Relaxed crystal structures

SrCoSi (P4/nmm), relaxed in PBEsol:
{"group": "P4/nmm", "origin": 2, "cell": {"a": 3.868, "c": 8.778}, "sites": [["Sr", "2c", 0.25, 0.25, 0.6961], ["Co", "2a", 0.75, 0.25, 0], ["Si", "2c", 0.25, 0.25, 0.1292]]}

LaCo9Si4 (I4/mcm), relaxed in PBEsol:
{"group": "I4/mcm", "cell": {"a": 7.676, "c": 11.315}, "sites": [["La", "4a", 0, 0, 0.25], ["Co", "16k", 0.0704, 0.2015, 0], ["Co", "16l", 0.6273, 0.1273, 0.1796], ["Co", "4d", 0, 0.5, 0], ["Si", "16l", 0.1703, 0.6703, 0.1202]]}

Co3Si (Cmcm), relaxed in PBEsol:
{"group": "Cmcm", "cell": {"a": 6.194, "b": 7.33, "c": 3.641}, "sites": [["Co", "4c", 0, 0.602, 0.25], ["Co", "8g", 0.2807, 0.3813, 0.25], ["Si", "4c", 0, 0.165, 0.25]]}

Co3Si (I-4), relaxed in r2SCAN:
{"group": "I-4", "cell": {"a": 8.859, "c": 4.466}, "sites": [["Co", "8g", 0.0868, 0.1028, 0.2163], ["Co", "8g", 0.3526, 0.0224, 0.9831], ["Co", "8g", 0.1883, 0.2214, 0.7563], ["Si", "8g", 0.2902, 0.0282, 0.4876]]}

Co3Si (I4/mcm), relaxed in r2SCAN:
{"group": "I4/mcm", "cell": {"a": 4.777, "c": 7.424}, "sites": [["Co", "4a", 0, 0, 0.25], ["Co", "8h", 0.213, 0.713, 0], ["Si", "4b", 0, 0.5, 0.25]]}
